Relaxed structures: Ia-3 Mg3P2(110) on F-43m AlAs(110)

2 cells of Mg3P2(110) on 9 of AlAs(110), with [001] along [1-1-4]; the film is strained by +0.4% and +0.4% in the plane and −0.2% along its normal. The learned potential PET-MAD placed the film on the substrate, for up to three pairs of terminations. DFT then relaxed up to 6 Å on each side of the interface, with the rest of the substrate held and the rest of the film rigid, and the same atoms of each slab alone.

The strained slab of Ia-3 Mg3P2(110) alone (120 Mg and 80 P atoms), relaxed in r2SCAN+rVV10:
200
Lattice="4.0073 11.3344 0 -16.0292 5.6672 0 0 0 33.6" pbc="T T F"
P -15.087 5.795 7.05
P -5.069 8.629 7.05
P -10.787 4.639 7.237
P -0.768 7.472 7.237
P -2.647 1.875 7.313
Mg -4.232 3.828 7.332
P -8.657 10.376 7.312
Mg -10.242 12.329 7.331
Mg -8.384 4.482 7.44
Mg 1.635 7.316 7.44
P -6.537 2.843 7.469
Mg -7.473 8.165 7.457
Mg 2.545 10.998 7.457
P -12.547 11.344 7.47
Mg -12.721 6.118 7.577
Mg -2.703 8.951 7.577
Mg -0.094 2.254 7.692
Mg -6.104 10.755 7.692
Mg -10.902 9.452 7.789
Mg -0.884 12.285 7.789
Mg -1.349 5.908 9.066
Mg -7.36 14.409 9.066
P -7.662 6.344 9.185
Mg -5.144 7.287 9.177
P 2.357 9.177 9.185
Mg -11.155 15.788 9.178
P -3.782 5.103 9.438
Mg -10.187 5.948 9.383
P -11.93 7.872 9.394
Mg -0.168 8.782 9.383
Mg -13.55 9.875 9.357
P -1.911 10.706 9.394
Mg -3.532 12.709 9.357
P -9.793 13.603 9.438
P 0.014 3.774 9.648
P -5.997 12.275 9.648
Mg -2.463 2.896 9.693
Mg -6.194 4.244 9.688
Mg -8.474 11.397 9.693
Mg -12.204 12.744 9.688
P -11.016 4.447 11.357
P -0.998 7.281 11.357
Mg -7.469 7.652 11.383
Mg -11.092 9.358 11.406
Mg 2.549 10.486 11.383
Mg -1.073 12.192 11.406
P -6.909 2.68 11.55
P -14.943 5.5 11.547
Mg -12.617 6.5 11.49
P -4.925 8.334 11.547
Mg -2.599 9.333 11.49
P -12.92 11.181 11.55
Mg -0.052 2.086 11.632
Mg -6.063 10.586 11.632
P -2.626 1.443 11.741
Mg 0.531 5.309 11.702
Mg -3.316 6.252 11.693
P -8.637 9.944 11.741
Mg -5.48 13.81 11.702
Mg -9.327 14.752 11.693
Mg -6.411 4.335 13.382
Mg -10.24 5.614 13.437
Mg -0.222 8.447 13.437
Mg -12.422 12.835 13.382
P -11.64 7.841 13.457
P -1.622 10.675 13.457
Mg -2.355 3.236 13.602
Mg -8.366 11.737 13.602
P 0.194 3.652 13.657
P -7.822 6.488 13.656
P 2.196 9.322 13.656
Mg -13.289 9.742 13.712
P -5.817 12.153 13.657
Mg -3.27 12.576 13.712
P -4.003 5.137 13.854
Mg -5.405 7.362 13.875
Mg -9.23 8.642 13.933
Mg 0.788 11.475 13.933
P -10.013 13.637 13.854
Mg -11.416 15.862 13.875
Mg -0.15 2.036 15.631
P -7.005 3.011 15.571
Mg -12.302 6.742 15.633
Mg -2.284 9.575 15.633
Mg -6.161 10.537 15.631
P -13.016 11.512 15.571
Mg 0.458 5.22 15.682
Mg -5.553 13.721 15.682
P -2.718 1.799 15.77
P -10.733 4.627 15.768
P -0.715 7.461 15.768
P -8.729 10.299 15.77
Mg -4.565 3.596 15.909
Mg -8.184 5.283 15.904
Mg -3.038 6.457 15.853
Mg 1.834 8.117 15.904
Mg -10.576 12.097 15.909
Mg -9.049 14.958 15.853
P -14.649 5.716 15.966
P -4.631 8.55 15.966
Mg -9.379 8.689 17.606
Mg 0.639 11.523 17.606
P 0.38 3.588 17.683
Mg -13.16 10.105 17.662
P -5.631 12.089 17.683
Mg -3.142 12.938 17.662
Mg -5.532 7.002 17.825
Mg -11.543 15.502 17.825
Mg -2.096 3.14 17.938
P -3.813 5.073 17.881
P -11.829 7.903 17.882
P -1.811 10.737 17.882
Mg -8.107 11.641 17.938
P -9.824 13.574 17.881
Mg -10.495 5.702 18.1
P -8.008 6.553 18.079
Mg -0.476 8.536 18.1
P 2.011 9.387 18.079
Mg -14.28 7.12 18.157
Mg -4.262 9.953 18.157
P -3 1.594 19.797
P -9.011 10.095 19.797
Mg -4.594 3.689 19.908
Mg 0.554 4.86 19.857
Mg -3.064 6.548 19.854
Mg -10.605 12.19 19.908
Mg -5.457 13.361 19.857
Mg -9.075 15.049 19.854
P -6.915 2.681 19.993
P -14.932 5.512 19.994
P -4.913 8.346 19.994
P -12.926 11.182 19.993
Mg -8.085 4.924 20.079
Mg 1.933 7.757 20.079
Mg -7.479 8.106 20.133
Mg -11.36 9.07 20.128
Mg 2.539 10.939 20.133
Mg -1.341 11.903 20.128
P -10.641 4.3 20.194
P -0.623 7.133 20.194
Mg -14.426 7.168 21.831
Mg -4.407 10.002 21.831
Mg -2.226 2.78 21.887
P -3.622 5.003 21.917
Mg -8.236 11.281 21.887
P -9.633 13.504 21.917
Mg -10.387 6.09 22.042
Mg -0.369 8.923 22.042
P 0.183 3.651 22.086
P -7.83 6.471 22.094
Mg -5.279 6.905 22.131
P 2.189 9.305 22.094
P -5.828 12.152 22.086
Mg -11.29 15.405 22.131
P -12.034 7.973 22.279
Mg -13.425 10.168 22.31
P -2.016 10.807 22.279
Mg -3.406 13.002 22.31
Mg -1.193 5.827 22.369
Mg -7.204 14.327 22.369
Mg -4.315 3.813 24.046
P -15.029 5.848 23.997
P -5.011 8.682 23.997
Mg -10.326 12.314 24.046
Mg -8.155 4.857 24.089
Mg 1.863 7.691 24.089
Mg -7.536 8.016 24.127
Mg 2.482 10.849 24.127
P -2.758 1.711 24.189
P -8.769 10.212 24.189
P -10.729 4.676 24.265
P -0.71 7.509 24.265
Mg -0.21 2.46 24.354
Mg -12.605 6.476 24.429
Mg -11.095 9.207 24.385
Mg -2.586 9.309 24.429
Mg -6.221 10.961 24.354
Mg -1.077 12.041 24.385
P -6.713 2.793 24.489
P -12.724 11.294 24.489
Mg -1.367 5.672 25.804
Mg -7.378 14.173 25.804
Mg -5.112 7.064 25.852
Mg -11.123 15.565 25.852
Mg -9.999 6.449 26.128
Mg 0.019 9.282 26.128
Mg -13.724 9.46 26.097
Mg -3.706 12.293 26.097
P -7.547 6.409 26.165
P 2.471 9.242 26.165
P -3.81 4.996 26.308
P -9.821 13.497 26.308
Mg -2.384 2.913 26.398
Mg -6.204 4.34 26.388
P -11.887 7.889 26.381
P -1.869 10.723 26.381
Mg -8.395 11.414 26.398
Mg -12.215 12.84 26.388
P -0.085 3.7 26.528
P -6.096 12.201 26.528

The interface (81 Al, 81 As, 120 Mg and 80 P atoms), relaxed in r2SCAN+rVV10:
362
Lattice="4.0073 11.3344 0 -16.0292 5.6672 0 0 0 51.2" pbc="T T F"
As -10.022 4.08 6.82
As -6.015 4.08 6.82
As -2.008 4.08 6.82
As -14.03 9.747 6.82
As -10.022 9.747 6.82
As -6.015 9.747 6.82
As -2.008 9.747 6.82
As 2 9.747 6.82
As -10.022 15.414 6.82
Al -12.025 5.238 7.499
Al -8.018 5.238 7.499
Al -4.011 5.238 7.499
Al -0.003 5.238 7.499
Al -12.025 10.905 7.499
Al -8.018 10.905 7.499
Al -4.011 10.905 7.499
Al -0.003 10.905 7.499
Al -12.025 16.573 7.499
Al -6.01 2.849 8.942
Al -2.003 2.848 8.942
Al -14.025 8.516 8.942
Al -10.018 8.516 8.942
Al -6.01 8.516 8.942
Al -2.003 8.516 8.942
Al 2.004 8.516 8.942
Al -10.018 14.183 8.942
Al -6.01 14.183 8.942
As -4.008 1.425 9.055
As -0.001 1.425 9.055
As -12.023 7.093 9.055
As -8.015 7.093 9.055
As -4.008 7.093 9.055
As -0.001 7.093 9.055
As -12.023 12.76 9.055
As -8.015 12.76 9.055
As -4.008 12.76 9.055
As -10.017 4.222 11.018
As -6.01 4.222 11.018
As -2.003 4.222 11.018
As -14.025 9.889 11.018
As -10.017 9.889 11.018
As -6.01 9.889 11.018
As -2.003 9.889 11.018
As 2.005 9.889 11.018
As -10.017 15.556 11.018
Al -12.02 5.652 11.058
Al -8.013 5.652 11.058
Al -4.006 5.652 11.058
Al 0.002 5.652 11.058
Al -12.02 11.32 11.058
Al -8.013 11.32 11.058
Al -4.006 11.32 11.058
Al 0.001 11.32 11.058
Al -12.02 16.987 11.058
As -4.007 1.417 13.041
As 0 1.417 13.041
Al -6.011 2.834 13.041
Al -2.004 2.834 13.041
As -12.022 7.084 13.041
As -8.015 7.084 13.041
As -4.007 7.084 13.041
As 0 7.084 13.041
Al -14.026 8.501 13.041
Al -10.018 8.501 13.041
Al -6.011 8.501 13.041
Al -2.004 8.501 13.041
Al 2.004 8.501 13.041
As -12.022 12.751 13.041
As -8.015 12.751 13.041
As -4.007 12.751 13.041
Al -10.018 14.168 13.041
Al -6.011 14.168 13.041
Al 0 0 15.044
As -10.018 4.25 15.044
As -6.011 4.25 15.044
As -2.004 4.25 15.044
Al -12.022 5.667 15.044
Al -8.015 5.667 15.044
Al -4.007 5.667 15.044
Al 0 5.667 15.044
As -14.026 9.918 15.044
As -10.018 9.918 15.044
As -6.011 9.918 15.044
As -2.004 9.918 15.044
As 2.004 9.918 15.044
Al -12.022 11.334 15.044
Al -8.015 11.334 15.044
Al -4.007 11.334 15.044
Al 0 11.334 15.044
As -10.018 15.585 15.044
As -4.007 1.417 17.048
As 0 1.417 17.048
Al -6.011 2.834 17.048
Al -2.004 2.834 17.048
As -12.022 7.084 17.048
As -8.015 7.084 17.048
As -4.007 7.084 17.048
As 0 7.084 17.048
Al -14.026 8.501 17.048
Al -10.018 8.501 17.048
Al -6.011 8.501 17.048
Al -2.004 8.501 17.048
Al 2.004 8.501 17.048
As -12.022 12.751 17.048
As -8.015 12.751 17.048
As -4.007 12.751 17.048
Al -10.018 14.168 17.048
Al -6.011 14.168 17.048
As -6.074 4.245 19.021
As -2 4.283 19.028
Al -4.046 5.632 19.047
Al 0.041 5.623 18.959
Al -15.968 5.676 19.033
As -10.006 9.932 19.043
As -2.043 9.92 19.024
Al -0.003 11.307 19.022
As -10.046 4.221 19.094
Al -12.015 5.72 19.104
Al -8.075 5.663 19.059
As -6.023 9.845 19.074
As -13.984 9.939 19.054
As 2.043 9.947 19.078
Al -7.995 11.322 19.058
Al -4.069 11.322 19.092
Al -11.984 11.366 19.064
As -9.969 15.586 19.072
As 0.05 7.167 20.832
As -4.062 1.52 20.899
Al -6.228 2.704 20.919
As 0.047 1.529 20.957
Al -2.006 2.821 20.974
Al -5.995 8.326 21.022
Al -2.013 8.451 20.98
As -11.927 12.808 21.05
As -3.983 6.915 21.139
As -8.086 7.053 21.096
As -12.05 7.247 21.092
Al 2.083 8.496 21.067
Al -10.002 8.58 21.084
As -7.992 12.664 21.1
Al -9.921 14.21 21.121
Al -13.994 8.716 21.183
As -4.138 12.57 21.215
Al -6.084 14.175 21.165
Al 0.248 5.535 22.503
As -6.368 3.958 22.929
Al -0.07 11.547 22.923
Al 0.052 0.248 23.011
As -1.837 4.361 23.038
Al -4.351 5.302 23.038
Al -8.302 5.541 23.042
As -1.728 9.645 22.992
As 1.931 10.026 23.01
As -10.334 4.28 23.139
As -5.868 9.535 23.106
As -9.886 9.914 23.146
Al -7.727 11.158 23.052
Al -11.717 11.565 23.134
As -10.018 15.644 23.088
Al -12.224 5.958 23.16
Al -3.755 10.912 23.151
As -13.868 10.132 23.393
Mg -8.162 14.584 24.756
Mg -12.072 15.341 24.943
Mg -6.137 7.505 24.957
Mg -3.547 2.131 25.071
P -12.646 7.328 25.135
Mg -10.278 8.135 25.072
P -7.409 12.223 25.116
P -11.354 12.913 25.105
P -1.337 3.393 25.158
Mg -15.316 7.33 25.151
P 1.329 9.108 25.192
Mg -2.348 5.81 25.327
P -8.421 6.424 25.297
Mg 2.293 6.658 25.254
P -4.73 5.415 25.358
Mg -0.851 10.658 25.371
Mg -6.996 4.186 25.484
P -3.371 11.239 25.491
Mg -5.723 10.487 25.612
Mg -9.613 11.249 25.595
Mg -12.564 9.266 26.992
Mg -6.338 13.274 27.141
P -11.623 16.785 27.076
Mg -0.425 4.701 27.218
Mg -9.673 5.075 27.241
Mg -3.241 9.306 27.194
Mg -13.115 6.087 27.251
P -5.729 8.576 27.264
P -10.024 9.545 27.326
Mg 1.948 10.681 27.294
P 0.033 12.386 27.312
P -7.959 15.232 27.279
P -1.897 7.043 27.441
Mg -2.487 12.511 27.376
Mg -10.469 14.469 27.358
P -8.052 3.098 27.526
P 1.902 5.637 27.504
Mg 0.433 7.791 27.481
Mg -8.104 7.871 27.489
Mg -4.444 6.43 27.618
Mg -3.328 2.723 29.089
Mg -9.293 11.21 29.114
Mg -15.56 6.906 29.155
P -13.116 7.834 29.176
Mg -5.497 9.957 29.292
P -3.033 10.796 29.298
Mg -13.126 12.893 29.331
P -0.884 3.478 29.381
Mg -7.168 4.555 29.392
P -8.944 6.392 29.401
P 1.248 9.213 29.377
P -6.862 12.081 29.411
Mg -10.652 8.305 29.493
Mg -0.536 11.094 29.475
P -4.657 4.901 29.607
P -10.663 13.351 29.601
Mg -8.189 14.248 29.628
Mg -2.153 5.708 29.679
Mg -14.466 9.948 29.703
Mg -4.456 12.914 29.698
P -3.669 1.356 31.331
P -9.68 9.857 31.331
Mg -9.616 4.903 31.388
Mg -13.234 6.591 31.391
Mg 0.402 7.736 31.388
Mg -8.086 7.762 31.442
Mg -3.216 9.424 31.391
Mg 1.932 10.595 31.442
P -7.767 3.105 31.528
P -15.784 5.936 31.527
P -5.765 8.769 31.527
P -13.778 11.606 31.528
Mg -4.595 6.527 31.613
Mg -10.606 15.028 31.613
Mg -1.321 2.381 31.662
Mg -5.201 3.345 31.666
P -12.057 4.318 31.728
P -2.039 7.151 31.728
Mg -7.332 10.882 31.662
Mg -11.212 11.846 31.666
P -9.055 6.443 33.441
Mg -10.455 8.671 33.421
P 0.963 9.277 33.441
Mg -14.284 9.95 33.365
Mg -0.436 11.504 33.421
Mg -4.266 12.783 33.365
P -4.859 4.965 33.641
Mg -2.311 5.381 33.586
P -12.873 7.796 33.64
P -2.855 10.63 33.64
P -10.87 13.466 33.641
Mg -8.322 13.881 33.586
Mg -7.406 4.542 33.695
Mg -13.417 13.043 33.695
P -0.663 3.48 33.838
P -6.674 11.981 33.838
Mg -11.465 5.643 33.916
Mg -15.29 6.923 33.859
Mg -1.447 8.476 33.916
Mg -5.272 9.756 33.859
P -7.678 2.772 35.554
Mg -4.516 6.581 35.615
Mg -8.393 7.542 35.616
Mg 1.625 10.376 35.616
P -13.689 11.273 35.554
Mg -10.527 15.082 35.615
Mg -5.124 3.397 35.666
Mg -11.135 11.898 35.666
Mg -1.627 2.16 35.836
P -1.947 6.818 35.754
P -9.961 9.657 35.751
Mg -7.638 10.661 35.836
P 0.057 12.49 35.751
P -7.958 15.319 35.754
P -0.035 0.067 35.95
Mg -0.1 5.021 35.893
P -6.046 8.568 35.95
Mg -12.511 9.001 35.887
Mg -2.492 11.834 35.887
Mg -6.111 13.522 35.893
Mg -7.535 4.18 37.645
Mg -11.316 5.595 37.59
Mg -1.297 8.428 37.59
Mg -13.546 12.68 37.645
P -5.046 5.029 37.667
P -11.057 13.53 37.667
Mg -15.163 7.282 37.809
Mg -5.145 10.116 37.809
P -0.853 3.544 37.864
Mg -2.569 5.477 37.922
P -8.866 6.381 37.865
P 1.152 9.215 37.865
P -6.864 12.045 37.864
Mg -8.58 13.978 37.922
Mg -6.415 7.165 38.14
P -12.687 7.731 38.062
Mg -10.2 8.582 38.083
P -2.669 10.564 38.062
Mg -0.182 11.416 38.083
Mg -12.426 15.665 38.14
Mg -1.625 2.036 39.807
Mg -5.215 3.72 39.819
P -11.673 4.208 39.778
P -1.655 7.042 39.778
Mg -7.636 10.537 39.807
Mg -11.226 12.221 39.819
Mg -0.056 4.917 39.877
Mg -6.067 13.417 39.877
P -7.774 3.118 39.963
P -15.778 5.931 39.964
P -5.76 8.764 39.964
Mg -12.598 9.384 40.021
P -13.785 11.618 39.963
Mg -2.579 12.218 40.021
Mg -9.326 5.25 40.13
Mg -13.213 6.213 40.105
Mg 0.692 8.084 40.13
Mg -3.194 9.046 40.105
P -4.053 1.472 40.155
P -10.064 9.973 40.155
Mg -2.439 5.79 41.81
Mg -6.193 7.094 41.818
Mg -8.45 14.29 41.81
Mg -12.204 15.595 41.818
P -1.065 3.554 41.856
P -7.076 12.054 41.856
P -4.852 4.912 42.068
P -12.936 7.899 42.115
Mg -10.367 8.291 42.133
P -2.918 10.733 42.115
Mg -0.348 11.124 42.133
P -10.863 13.412 42.068
Mg 0.584 1.675 42.157
Mg -5.427 10.176 42.157
Mg -7.286 4.084 42.329
P -8.651 6.396 42.322
P 1.367 9.23 42.322
Mg -13.297 12.585 42.329
Mg -3.461 2.762 42.441
Mg -9.472 11.263 42.441
Mg -13.111 6.009 43.705
Mg -3.093 8.843 43.705
Mg -0.184 4.815 43.801
Mg -6.195 13.316 43.801
Mg -12.43 9.77 43.931
Mg -2.412 12.603 43.931
P -15.588 5.566 44.035
P -5.569 8.399 44.035
Mg -9.638 4.864 44.063
Mg 0.38 7.698 44.063
Mg -8.034 8.317 44.069
Mg 1.984 11.151 44.069
Mg -4.392 6.197 44.168
P -1.935 6.71 44.18
Mg -10.403 14.697 44.168
P -7.946 15.21 44.18
P -9.999 9.7 44.272
P 0.019 12.533 44.272
P -8.069 2.987 44.445
P 1.949 5.821 44.445

The strained slab of Ia-3 Mg3P2(110) alone (120 Mg and 80 P atoms), relaxed in r2SCAN+rVV10:
200
Lattice="4.0073 11.3344 0 -16.0292 5.6672 0 0 0 33.6" pbc="T T F"
P -1.088 3.647 7.032
P -7.099 12.148 7.032
Mg -2.401 5.704 7.193
Mg -6.272 6.975 7.201
P -12.906 7.801 7.202
P -2.888 10.635 7.203
Mg -8.412 14.205 7.193
Mg -12.283 15.476 7.201
P -4.821 4.958 7.27
P -10.832 13.459 7.27
P -8.623 6.22 7.426
P 1.396 9.053 7.426
Mg 0.699 2.051 7.484
Mg -10.523 7.783 7.452
Mg -5.312 10.551 7.484
Mg -0.504 10.616 7.452
Mg -7.149 4.175 7.719
Mg -13.16 12.675 7.719
Mg -3.324 2.919 7.778
Mg -9.335 11.42 7.779
P -15.698 5.674 9.088
P -5.68 8.507 9.088
Mg -0.419 4.675 9.231
Mg -13.114 6.271 9.201
Mg -3.096 9.105 9.201
Mg -12.589 9.357 9.163
Mg -2.571 12.19 9.163
Mg -6.43 13.176 9.231
P -9.988 9.578 9.322
P 0.03 12.411 9.322
P -1.937 6.854 9.409
P -7.948 15.355 9.409
Mg -9.619 4.973 9.468
Mg -4.47 6.192 9.541
Mg -8.105 7.802 9.497
Mg 0.399 7.807 9.468
Mg 1.913 10.636 9.497
Mg -10.481 14.693 9.541
P -8.068 2.869 9.605
P 1.95 5.703 9.605
Mg -3.297 2.691 11.218
Mg -9.308 11.192 11.218
Mg -15.544 6.989 11.27
P -13.078 7.827 11.308
Mg -5.525 9.823 11.27
P -3.059 10.66 11.308
P -0.858 3.511 11.506
Mg -7.151 4.424 11.456
P -8.866 6.358 11.504
P 1.152 9.192 11.504
P -6.869 12.012 11.506
Mg -13.162 12.925 11.456
Mg -10.612 8.266 11.551
Mg -0.593 11.1 11.551
P -4.666 4.857 11.684
Mg -2.176 5.707 11.724
P -10.677 13.358 11.684
Mg -8.187 14.208 11.724
Mg -14.429 9.951 11.784
Mg -4.41 12.785 11.784
P -3.679 1.322 13.409
P -9.69 9.822 13.409
Mg -9.626 4.868 13.467
Mg -13.244 6.556 13.47
Mg -8.096 7.727 13.521
Mg 0.392 7.702 13.467
Mg -3.226 9.39 13.47
Mg 1.922 10.561 13.521
P -7.777 3.071 13.607
P -15.794 5.901 13.605
P -5.775 8.735 13.605
P -13.788 11.571 13.607
Mg -1.331 2.346 13.741
Mg -5.211 3.311 13.745
Mg -4.605 6.493 13.692
Mg -7.342 10.847 13.741
Mg -11.222 11.811 13.745
Mg -10.616 14.993 13.692
P -12.068 4.283 13.807
P -2.049 7.117 13.807
Mg -14.294 9.915 15.444
Mg -4.276 12.749 15.444
P -9.065 6.409 15.52
Mg -10.465 8.636 15.499
P 0.953 9.242 15.52
Mg -0.447 11.47 15.499
P -4.87 4.93 15.719
Mg -2.321 5.346 15.665
P -12.883 7.762 15.719
P -2.865 10.595 15.719
P -10.88 13.431 15.719
Mg -8.332 13.847 15.665
Mg -7.416 4.507 15.774
Mg -13.427 13.008 15.774
P -0.673 3.446 15.917
Mg -15.3 6.888 15.937
Mg -5.282 9.722 15.937
P -6.684 11.947 15.917
Mg -11.475 5.608 15.995
Mg -1.457 8.442 15.995
P -7.689 2.738 17.633
P -13.7 11.239 17.633
Mg -5.134 3.363 17.744
Mg -4.526 6.547 17.694
Mg -8.403 7.508 17.695
Mg 1.615 10.342 17.695
Mg -11.145 11.864 17.744
Mg -10.537 15.047 17.694
P -1.957 6.784 17.832
P -9.972 9.623 17.83
P 0.047 12.456 17.83
P -7.968 15.285 17.832
Mg -1.637 2.125 17.915
Mg -7.648 10.626 17.915
P -0.045 0.033 18.029
Mg -0.11 4.987 17.972
P -6.056 8.534 18.029
Mg -12.521 8.966 17.966
Mg -2.502 11.8 17.966
Mg -6.121 13.487 17.972
Mg -7.545 4.145 19.724
P -5.056 4.994 19.745
Mg -11.326 5.56 19.669
Mg -1.307 8.394 19.669
Mg -13.556 12.646 19.724
P -11.067 13.495 19.745
P -0.863 3.51 19.943
P -8.876 6.347 19.944
Mg -15.173 7.248 19.887
P 1.142 9.18 19.944
Mg -5.155 10.082 19.887
P -6.874 12.01 19.943
Mg -2.579 5.442 20
Mg -8.59 13.943 20
P -12.697 7.696 20.141
P -2.679 10.53 20.141
Mg -6.425 7.13 20.219
Mg -10.21 8.548 20.162
Mg -0.192 11.381 20.162
Mg -12.436 15.631 20.219
Mg -1.635 2.001 21.886
Mg -5.225 3.686 21.898
P -11.683 4.174 21.856
P -1.665 7.008 21.856
Mg -7.646 10.502 21.886
Mg -11.236 12.187 21.898
P -7.784 3.083 22.041
Mg -0.067 4.882 21.956
P -15.788 5.896 22.043
P -5.77 8.73 22.043
P -13.795 11.584 22.041
Mg -6.077 13.383 21.956
Mg -12.608 9.35 22.099
Mg -2.589 12.183 22.099
P -4.063 1.437 22.233
Mg -9.336 5.216 22.209
Mg -13.223 6.178 22.184
Mg 0.682 8.049 22.209
Mg -3.204 9.012 22.184
P -10.074 9.938 22.233
P -1.075 3.519 23.935
Mg -2.449 5.755 23.888
Mg -6.203 7.06 23.897
P -7.086 12.02 23.935
Mg -8.46 14.256 23.888
Mg -12.214 15.56 23.897
P -4.862 4.877 24.146
P -10.873 13.378 24.146
Mg 0.574 1.641 24.236
P -12.946 7.865 24.194
Mg -10.377 8.256 24.211
Mg -5.437 10.142 24.236
P -2.928 10.698 24.194
Mg -0.358 11.09 24.211
Mg -7.296 4.05 24.408
P -8.661 6.362 24.401
P 1.357 9.195 24.401
Mg -13.307 12.55 24.408
Mg -3.471 2.728 24.52
Mg -9.482 11.228 24.52
Mg -13.121 5.975 25.784
Mg -3.103 8.808 25.784
Mg -0.194 4.781 25.88
Mg -6.205 13.281 25.88
Mg -12.441 9.735 26.01
Mg -2.422 12.569 26.01
Mg -9.648 4.83 26.142
P -15.598 5.531 26.114
Mg 0.37 7.663 26.142
Mg -8.045 8.283 26.148
P -5.579 8.365 26.114
Mg 1.974 11.116 26.148
Mg -4.402 6.162 26.247
Mg -10.413 14.663 26.247
P -1.945 6.675 26.259
P -7.956 15.176 26.259
P -10.009 9.665 26.351
P 0.009 12.499 26.351
P -8.079 2.953 26.524
P 1.939 5.786 26.524
